Relaxed structures: Pa-3 PtP2(110) on Pmc21 AlInN2(100) [wurtzite (11-20)]

2 cells of PtP2(110) on 3 of AlInN2(100), with [001] along [010]; the film is strained by +0.9% and −0.3% in the plane and +0.0% along its normal. The learned potential PET-MAD placed the film on the substrate, for up to three pairs of terminations. DFT then relaxed up to 6 Å on each side of the interface, with the rest of the substrate held and the rest of the film rigid, and the same atoms of each slab alone.

The interface (36 Al, 36 In, 72 N, 88 P and 44 Pt atoms), relaxed in r2SCAN+rVV10:
276
Lattice="0 5.7621 0 -16.1045 0 0 0 0 56" pbc="T T F"
N -14.281 2.096 7.327
N -8.913 2.096 7.327
N -3.545 2.096 7.327
N -11.597 3.668 7.326
N -6.228 3.668 7.326
N -0.86 3.668 7.326
Al -16.03 2.176 7.641
Al -10.662 2.176 7.641
Al -5.294 2.176 7.641
Al -13.345 3.588 7.641
Al -7.977 3.588 7.641
Al -2.609 3.588 7.641
In -13.446 0.976 8.912
In -8.078 0.976 8.912
In -2.71 0.976 8.912
In -10.763 4.79 8.912
In -5.394 4.79 8.912
In -0.026 4.79 8.912
N -11.272 1.093 9.034
N -5.904 1.093 9.034
N -0.536 1.093 9.034
N -13.955 4.671 9.034
N -8.587 4.671 9.034
N -3.219 4.671 9.034
N -14.203 2.084 10.622
N -8.835 2.084 10.622
N -3.467 2.084 10.622
N -11.517 3.679 10.621
N -6.149 3.679 10.621
N -0.781 3.679 10.621
Al -16.089 1.969 10.67
Al -10.721 1.969 10.67
Al -5.353 1.969 10.67
Al -13.404 3.794 10.67
Al -8.036 3.794 10.67
Al -2.668 3.794 10.67
In -13.416 1.014 12.283
In -8.048 1.014 12.283
In -2.68 1.014 12.283
N -11.235 1.093 12.283
N -5.867 1.093 12.283
N -0.499 1.093 12.283
In -16.101 4.748 12.283
N -13.919 4.669 12.283
In -10.732 4.748 12.283
N -8.551 4.669 12.283
In -5.364 4.748 12.283
N -3.183 4.669 12.283
Al -16.093 1.957 13.927
Al -10.725 1.957 13.927
Al -5.357 1.957 13.927
N -14.217 2.109 13.927
N -8.849 2.109 13.927
N -3.481 2.109 13.927
N -11.533 3.653 13.927
N -6.164 3.653 13.927
N -0.796 3.653 13.927
Al -13.409 3.805 13.927
Al -8.041 3.805 13.927
Al -2.673 3.805 13.927
In -13.416 1.014 15.571
In -8.048 1.014 15.571
In -2.68 1.014 15.571
N -11.235 1.093 15.571
N -5.867 1.093 15.571
N -0.499 1.093 15.571
In -16.101 4.748 15.571
N -13.919 4.669 15.571
In -10.732 4.748 15.571
N -8.551 4.669 15.571
In -5.364 4.748 15.571
N -3.183 4.669 15.571
Al -16.093 1.957 17.215
Al -10.725 1.957 17.215
Al -5.357 1.957 17.215
N -14.217 2.109 17.215
N -8.849 2.109 17.215
N -3.481 2.109 17.215
N -11.533 3.653 17.215
N -6.164 3.653 17.215
N -0.796 3.653 17.215
Al -13.409 3.805 17.215
Al -8.041 3.805 17.215
Al -2.673 3.805 17.215
In -13.416 1.014 18.859
In -8.048 1.014 18.859
In -2.68 1.014 18.859
N -11.235 1.093 18.859
N -5.867 1.093 18.859
N -0.499 1.093 18.859
In -16.101 4.748 18.859
N -13.919 4.669 18.859
In -10.732 4.748 18.859
N -8.551 4.669 18.859
In -5.364 4.748 18.859
N -3.183 4.669 18.859
Al -16.093 1.957 20.503
Al -10.725 1.957 20.503
Al -5.357 1.957 20.503
N -14.217 2.109 20.503
N -8.849 2.109 20.503
N -3.481 2.109 20.503
N -11.533 3.653 20.503
N -6.164 3.653 20.503
N -0.796 3.653 20.503
Al -13.409 3.805 20.503
Al -8.041 3.805 20.503
Al -2.673 3.805 20.503
N -8.587 4.764 21.963
In -13.431 0.995 22.14
N -11.266 1.095 22.107
In -8.045 1.05 22.18
In -2.708 1.007 22.176
N -5.854 1.112 22.19
N -0.524 1.107 22.15
N -3.186 4.649 22.163
N -13.953 4.65 22.163
In -10.744 4.767 22.154
In -5.37 4.756 22.199
In -0.037 4.757 22.161
Al -8.086 3.951 23.553
Al -10.732 1.963 23.744
N -8.89 2.297 23.7
Al -13.36 3.736 23.731
Al -0.065 1.963 23.826
N -14.268 2.073 23.814
N -11.508 3.659 23.81
N -6.217 3.658 23.836
Al -2.735 3.771 23.8
Al -5.349 1.98 23.866
N -3.47 2.061 23.864
N -0.834 3.692 23.87
N -8.489 5.161 24.866
N -11.222 0.964 25.239
In -13.321 0.976 25.371
N -0.691 1.067 25.365
In -8.069 1.464 25.438
N -13.834 4.558 25.408
N -3.49 4.604 25.358
In -16.016 4.801 25.404
N -5.827 1.182 25.535
In -10.53 4.737 25.48
In -2.863 0.974 25.619
In -6.367 4.84 25.634
P -12.889 3.93 26.706
P -3.764 3.894 26.789
Pt -4.719 1.758 27.527
Pt -0.941 1.511 27.722
Pt -13.046 1.83 27.796
P -9.643 3.838 27.767
P -0.172 5.091 27.818
P -7.917 5.197 27.779
Pt -8.777 1.679 27.934
P -1.831 3.703 27.901
P -4.726 5.263 28.418
P -12.961 5.255 28.481
P -6.735 2.359 28.706
P -15.011 2.268 28.766
P -10.098 1.013 29.719
P -2 0.992 29.74
P -11.803 2.341 29.744
P -3.769 2.271 29.69
Pt -14.99 4.513 29.725
Pt -10.907 4.551 29.717
Pt -6.797 4.552 29.71
Pt -2.873 4.507 29.825
P -6.842 1.051 30.533
P -14.942 1.009 30.585
P -8.864 3.92 30.837
P -0.86 3.872 30.908
Pt -0.846 1.649 31.743
Pt -12.932 1.669 31.747
Pt -8.892 1.669 31.723
Pt -4.876 1.658 31.742
P -13.811 3.912 31.731
P -12.042 5.187 31.725
P -5.744 3.901 31.755
P -4.006 5.186 31.784
P -8.897 5.179 32.627
P -0.845 5.179 32.627
P -10.91 2.297 32.879
P -2.858 2.297 32.879
P -14.049 1.028 33.765
P -5.997 1.028 33.765
P -15.816 2.301 33.761
P -7.763 2.301 33.761
Pt -14.934 4.545 33.763
Pt -10.909 4.544 33.764
Pt -6.882 4.545 33.763
Pt -2.856 4.544 33.764
P -10.904 1.028 34.65
P -2.852 1.028 34.65
P -12.92 3.909 34.898
P -4.867 3.909 34.898
Pt -12.921 1.662 35.785
Pt -8.893 1.664 35.783
Pt -4.869 1.662 35.785
Pt -0.841 1.664 35.783
P -9.777 3.912 35.783
P -1.724 3.912 35.783
P -16.064 5.178 35.784
P -8.011 5.178 35.784
P -12.923 5.179 36.668
P -4.871 5.179 36.668
P -14.936 2.297 36.92
P -6.884 2.297 36.92
P -10.023 1.028 37.806
P -1.971 1.028 37.806
P -11.79 2.301 37.803
P -3.737 2.301 37.803
Pt -14.935 4.544 37.805
Pt -10.908 4.545 37.804
Pt -6.882 4.544 37.805
Pt -2.856 4.545 37.804
P -14.93 1.028 38.691
P -6.878 1.028 38.691
P -8.894 3.909 38.939
P -0.841 3.909 38.939
Pt -12.919 1.664 39.824
Pt -8.895 1.662 39.826
Pt -4.867 1.664 39.824
Pt -0.843 1.662 39.826
P -13.803 3.912 39.824
P -5.751 3.912 39.824
P -12.037 5.178 39.825
P -3.985 5.178 39.825
P -8.897 5.179 40.709
P -0.845 5.179 40.709
P -10.91 2.297 40.961
P -2.858 2.297 40.961
P -14.049 1.028 41.847
P -5.997 1.028 41.847
P -15.816 2.301 41.844
P -7.763 2.301 41.844
Pt -14.934 4.545 41.845
Pt -10.909 4.544 41.846
Pt -6.882 4.545 41.845
Pt -2.856 4.544 41.846
P -10.904 1.028 42.732
P -2.852 1.028 42.732
P -12.92 3.909 42.98
P -4.867 3.909 42.98
P -9.73 3.898 43.818
P -1.678 3.898 43.818
Pt -12.936 1.663 43.88
Pt -8.871 1.664 43.852
Pt -4.883 1.663 43.88
Pt -0.819 1.664 43.852
P -16.027 5.175 43.894
P -7.975 5.175 43.894
P -12.954 5.179 44.749
P -4.902 5.179 44.749
P -14.946 2.292 45.105
P -6.894 2.292 45.105
Pt -10.897 4.533 45.742
Pt -2.845 4.533 45.742
P -10.059 1.004 45.767
P -2.007 1.004 45.767
P -11.754 2.338 45.839
P -3.701 2.338 45.839
Pt -14.921 4.567 45.992
Pt -6.868 4.567 45.992
P -14.986 1.025 46.943
P -6.933 1.025 46.943
P -8.974 3.881 47.124
P -0.922 3.881 47.124
Pt -9.115 1.561 47.749
Pt -1.062 1.561 47.749
Pt -12.855 1.711 47.716
Pt -4.802 1.711 47.716
P -11.913 5.293 47.776
P -3.861 5.293 47.776
P -13.641 3.883 47.999
P -5.588 3.883 47.999
P -9.809 5.272 48.711
P -1.756 5.272 48.711

The strained slab of Pa-3 PtP2(110) alone (88 P and 44 Pt atoms), relaxed in r2SCAN+rVV10:
132
Lattice="0 5.7621 0 -16.1045 0 0 0 0 35.84" pbc="T T F"
P -12.044 3.893 6.969
P -3.992 3.893 6.97
P -8.145 5.263 7.685
P -0.092 5.263 7.686
P -9.896 3.855 7.911
P -1.844 3.855 7.912
Pt -8.944 1.659 8.009
Pt -0.892 1.659 8.009
Pt -12.702 1.792 7.989
Pt -4.649 1.791 7.989
P -12.831 5.216 8.616
P -4.779 5.216 8.617
P -14.88 2.347 8.782
P -6.827 2.347 8.782
Pt -14.938 4.544 9.737
Pt -6.887 4.544 9.737
P -10.03 0.993 9.863
P -1.977 0.993 9.863
P -11.728 2.324 9.946
P -3.675 2.324 9.946
Pt -10.895 4.555 9.949
Pt -2.842 4.555 9.95
P -14.91 1.052 10.616
P -6.858 1.052 10.616
P -8.845 3.922 10.971
P -0.793 3.923 10.971
Pt -8.856 1.681 11.844
Pt -0.803 1.681 11.844
P -13.819 3.927 11.823
P -5.767 3.928 11.822
Pt -12.922 1.673 11.861
Pt -4.87 1.674 11.862
P -12.053 5.199 11.898
P -4.001 5.199 11.898
P -8.877 5.195 12.743
P -0.825 5.195 12.743
P -10.89 2.314 12.995
P -2.838 2.314 12.995
P -14.029 1.044 13.88
P -5.977 1.044 13.88
P -15.796 2.317 13.877
P -7.744 2.317 13.877
Pt -14.914 4.561 13.879
Pt -10.889 4.56 13.88
Pt -6.862 4.561 13.879
Pt -2.836 4.56 13.88
P -10.884 1.045 14.766
P -2.832 1.045 14.766
P -12.9 3.926 15.014
P -4.848 3.926 15.014
Pt -12.901 1.678 15.9
Pt -8.873 1.68 15.898
Pt -4.849 1.678 15.9
Pt -0.821 1.68 15.898
P -9.757 3.928 15.899
P -1.705 3.928 15.899
P -16.044 5.194 15.899
P -7.991 5.194 15.899
P -12.903 5.195 16.784
P -4.851 5.195 16.784
P -14.916 2.314 17.036
P -6.864 2.314 17.036
P -10.003 1.044 17.922
P -1.951 1.044 17.922
P -11.77 2.317 17.918
P -3.717 2.317 17.918
Pt -14.915 4.56 17.921
Pt -10.888 4.561 17.92
Pt -6.862 4.56 17.921
Pt -2.836 4.561 17.92
P -14.91 1.045 18.807
P -6.858 1.045 18.807
P -8.874 3.926 19.055
P -0.821 3.926 19.055
Pt -12.899 1.68 19.939
Pt -8.875 1.678 19.942
Pt -4.847 1.68 19.939
Pt -0.823 1.678 19.942
P -13.783 3.928 19.94
P -5.731 3.928 19.94
P -12.018 5.194 19.941
P -3.965 5.194 19.941
P -8.877 5.195 20.825
P -0.825 5.195 20.825
P -10.89 2.314 21.077
P -2.838 2.314 21.077
P -14.029 1.044 21.962
P -5.977 1.044 21.962
P -15.796 2.317 21.959
P -7.744 2.317 21.959
Pt -14.914 4.561 21.961
Pt -10.889 4.56 21.962
Pt -6.862 4.561 21.961
Pt -2.836 4.56 21.962
P -10.884 1.045 22.848
P -2.832 1.045 22.848
P -12.9 3.926 23.096
P -4.848 3.926 23.096
P -9.71 3.915 23.933
P -1.658 3.915 23.933
Pt -12.916 1.679 23.996
Pt -8.851 1.68 23.967
Pt -4.863 1.679 23.996
Pt -0.799 1.68 23.967
P -16.007 5.191 24.009
P -7.955 5.191 24.009
P -12.934 5.195 24.865
P -4.882 5.195 24.865
P -14.926 2.308 25.221
P -6.874 2.308 25.221
P -10.039 1.021 25.882
P -1.987 1.021 25.882
Pt -10.877 4.549 25.858
Pt -2.825 4.549 25.858
P -11.734 2.354 25.955
P -3.681 2.354 25.955
Pt -14.901 4.583 26.108
Pt -6.848 4.583 26.108
P -14.966 1.042 27.058
P -6.913 1.042 27.058
P -8.954 3.897 27.24
P -0.902 3.897 27.24
Pt -12.835 1.727 27.831
Pt -4.782 1.727 27.831
Pt -9.095 1.577 27.864
Pt -1.043 1.577 27.864
P -11.893 5.31 27.892
P -3.841 5.31 27.892
P -13.621 3.9 28.114
P -5.569 3.9 28.114
P -9.789 5.288 28.826
P -1.736 5.288 28.826

The interface (36 Al, 36 In, 72 N, 88 P and 44 Pt atoms), relaxed in r2SCAN+rVV10:
276
Lattice="0 5.7621 0 -16.1045 0 0 0 0 56" pbc="T T F"
In -13.349 0.914 7.549
In -7.981 0.914 7.549
In -2.613 0.914 7.549
N -11.294 1.071 7.507
N -5.925 1.071 7.507
N -0.557 1.071 7.507
N -13.979 4.695 7.51
N -8.611 4.695 7.51
N -3.243 4.695 7.51
In -16.035 4.851 7.547
In -10.666 4.851 7.547
In -5.298 4.851 7.547
Al -10.748 1.951 9.069
Al -5.379 1.951 9.069
Al -0.011 1.951 9.069
N -14.235 2.113 9.053
N -8.867 2.113 9.053
N -3.499 2.113 9.053
N -11.55 3.653 9.052
N -6.182 3.653 9.052
N -0.814 3.653 9.052
Al -13.431 3.813 9.069
Al -8.063 3.813 9.069
Al -2.695 3.813 9.069
In -13.43 1.01 10.732
In -8.062 1.01 10.732
In -2.693 1.01 10.732
N -11.246 1.095 10.735
N -5.878 1.095 10.735
N -0.51 1.095 10.735
N -13.929 4.669 10.737
N -8.561 4.669 10.737
N -3.193 4.669 10.737
In -10.745 4.753 10.732
In -5.377 4.753 10.732
In -0.009 4.753 10.732
Al -16.093 1.957 12.368
Al -10.725 1.957 12.368
Al -5.357 1.957 12.368
N -14.217 2.109 12.368
N -8.849 2.109 12.368
N -3.481 2.109 12.368
N -11.533 3.653 12.368
N -6.164 3.653 12.368
N -0.796 3.653 12.368
Al -13.409 3.805 12.368
Al -8.041 3.805 12.368
Al -2.673 3.805 12.368
In -13.416 1.014 14.012
In -8.048 1.014 14.012
In -2.68 1.014 14.012
N -11.235 1.093 14.012
N -5.867 1.093 14.012
N -0.499 1.093 14.012
In -16.101 4.748 14.012
N -13.919 4.669 14.012
In -10.732 4.748 14.012
N -8.551 4.669 14.012
In -5.364 4.748 14.012
N -3.183 4.669 14.012
Al -16.093 1.957 15.656
Al -10.725 1.957 15.656
Al -5.357 1.957 15.656
N -14.217 2.109 15.656
N -8.849 2.109 15.656
N -3.481 2.109 15.656
N -11.533 3.653 15.656
N -6.164 3.653 15.656
N -0.796 3.653 15.656
Al -13.409 3.805 15.656
Al -8.041 3.805 15.656
Al -2.673 3.805 15.656
In -13.416 1.014 17.3
In -8.048 1.014 17.3
In -2.68 1.014 17.3
N -11.235 1.093 17.3
N -5.867 1.093 17.3
N -0.499 1.093 17.3
In -16.101 4.748 17.3
N -13.919 4.669 17.3
In -10.732 4.748 17.3
N -8.551 4.669 17.3
In -5.364 4.748 17.3
N -3.183 4.669 17.3
Al -16.093 1.957 18.944
Al -10.725 1.957 18.944
Al -5.357 1.957 18.944
N -14.217 2.109 18.944
N -8.849 2.109 18.944
N -3.481 2.109 18.944
N -11.533 3.653 18.944
N -6.164 3.653 18.944
N -0.796 3.653 18.944
Al -13.409 3.805 18.944
Al -8.041 3.805 18.944
Al -2.673 3.805 18.944
In -13.416 1.014 20.588
In -8.048 1.014 20.588
In -2.68 1.014 20.588
N -11.235 1.093 20.588
N -5.867 1.093 20.588
N -0.499 1.093 20.588
In -16.101 4.748 20.588
N -13.919 4.669 20.588
In -10.732 4.748 20.588
N -8.551 4.669 20.588
In -5.364 4.748 20.588
N -3.183 4.669 20.588
Al -10.716 1.976 22.209
Al -5.336 1.972 22.19
Al -0.016 1.969 22.224
N -14.235 2.094 22.219
N -11.52 3.668 22.224
N -6.153 3.665 22.24
Al -13.406 3.78 22.198
Al -8.031 3.776 22.246
Al -2.666 3.804 22.207
N -8.827 2.063 22.294
N -3.446 2.088 22.3
N -0.789 3.684 22.262
In -13.438 0.927 23.794
N -11.284 1.124 23.815
N -5.846 1.097 23.77
N -13.938 4.616 23.806
N -3.285 4.686 23.793
N -0.534 1.08 23.851
N -8.548 4.597 23.919
In -10.708 4.815 23.866
In -8.023 0.948 23.957
In -2.694 0.984 24.002
In -16.093 4.75 23.984
In -5.46 4.754 23.958
Al -2.689 3.82 25.299
Al -5.403 1.98 25.373
Al -10.865 2.068 25.377
Al -13.36 3.825 25.446
N -14.24 2.008 25.465
Al -0.055 1.968 25.465
N -6.275 3.591 25.543
N -0.879 3.609 25.506
N -11.484 3.785 25.48
Al -8.162 3.709 25.626
N -8.964 1.896 25.664
N -3.537 2.14 25.777
P -13.564 1.105 26.778
P -6.554 0.696 26.908
P -8.953 0.936 27.187
P -1.061 0.927 27.436
P -2.836 2.243 27.429
Pt -10.035 4.429 27.436
Pt -2.034 4.487 27.509
Pt -6.123 4.357 27.617
Pt -14.026 4.729 27.624
P -10.767 2.217 27.761
P -6.064 2.168 28.443
P -14.028 2.445 28.413
P -3.999 5.104 28.531
P -12.024 5.201 28.683
Pt -4.005 1.573 29.467
Pt -16.073 1.677 29.533
P -8.919 3.873 29.466
P -0.798 3.91 29.506
Pt -12.02 1.648 29.633
Pt -8.037 1.62 29.59
P -7.135 5.104 29.568
P -15.178 5.227 29.617
P -3.978 3.854 30.365
P -12.062 3.907 30.457
P -1.975 0.994 30.646
P -10.024 0.968 30.704
P -5.102 0.972 31.534
Pt -1.976 4.509 31.546
P -13.197 1.005 31.588
P -14.959 2.288 31.561
P -6.886 2.253 31.568
Pt -14.069 4.53 31.603
Pt -10.038 4.508 31.552
Pt -6.003 4.489 31.552
P -10.033 2.259 32.444
P -1.98 2.259 32.444
P -16.072 5.14 32.696
P -8.02 5.14 32.696
Pt -16.074 1.625 33.581
Pt -12.048 1.626 33.58
Pt -8.021 1.625 33.581
Pt -3.996 1.626 33.58
P -12.933 3.87 33.582
P -4.881 3.87 33.582
P -11.166 5.144 33.579
P -3.114 5.144 33.579
P -16.078 3.871 34.467
P -8.026 3.871 34.467
P -14.062 0.99 34.716
P -6.01 0.99 34.716
P -9.153 0.992 35.6
P -1.101 0.992 35.6
P -10.919 2.258 35.601
P -2.866 2.258 35.601
Pt -14.061 4.505 35.602
Pt -10.037 4.506 35.6
Pt -6.009 4.505 35.602
Pt -1.985 4.506 35.6
P -14.059 2.259 36.485
P -6.006 2.259 36.485
P -12.046 5.14 36.737
P -3.994 5.14 36.737
Pt -16.074 1.626 37.621
Pt -12.048 1.625 37.622
Pt -8.022 1.626 37.621
Pt -3.995 1.625 37.622
P -8.907 3.87 37.623
P -0.855 3.87 37.623
P -15.193 5.144 37.62
P -7.14 5.144 37.62
P -12.052 3.871 38.508
P -4 3.871 38.508
P -10.036 0.99 38.757
P -1.984 0.99 38.757
P -13.179 0.992 39.641
P -5.127 0.992 39.641
P -14.945 2.258 39.642
P -6.892 2.258 39.642
Pt -14.063 4.506 39.641
Pt -10.035 4.505 39.643
Pt -6.011 4.506 39.641
Pt -1.983 4.505 39.643
P -10.033 2.259 40.526
P -1.98 2.259 40.526
P -16.072 5.14 40.779
P -8.02 5.14 40.779
Pt -16.074 1.625 41.663
Pt -12.048 1.626 41.663
Pt -8.021 1.625 41.663
Pt -3.996 1.626 41.663
P -12.933 3.87 41.664
P -4.881 3.87 41.664
P -11.166 5.144 41.661
P -3.114 5.144 41.661
P -16.078 3.871 42.55
P -8.026 3.871 42.55
P -14.062 0.99 42.798
P -6.01 0.99 42.798
P -9.2 0.979 43.635
P -1.148 0.979 43.635
P -10.955 2.256 43.711
P -2.903 2.256 43.711
Pt -14.047 4.505 43.697
Pt -10.059 4.506 43.669
Pt -5.994 4.505 43.697
Pt -2.007 4.506 43.669
P -14.028 2.259 44.566
P -5.976 2.259 44.566
P -12.036 5.135 44.923
P -3.984 5.135 44.923
Pt -16.085 1.614 45.559
Pt -8.033 1.614 45.559
P -8.871 3.847 45.584
P -0.819 3.847 45.584
P -15.229 5.18 45.656
P -7.176 5.18 45.656
Pt -12.062 1.647 45.81
Pt -4.009 1.647 45.81
P -11.996 3.868 46.76
P -3.944 3.868 46.76
P -9.956 0.961 46.941
P -1.904 0.961 46.941
Pt -14.127 4.553 47.533
Pt -6.075 4.553 47.533
P -15.069 2.374 47.593
P -7.017 2.374 47.593
Pt -9.815 4.404 47.566
Pt -1.763 4.404 47.566
P -13.341 0.964 47.816
P -5.289 0.964 47.816
P -9.121 2.353 48.528
P -1.069 2.353 48.528
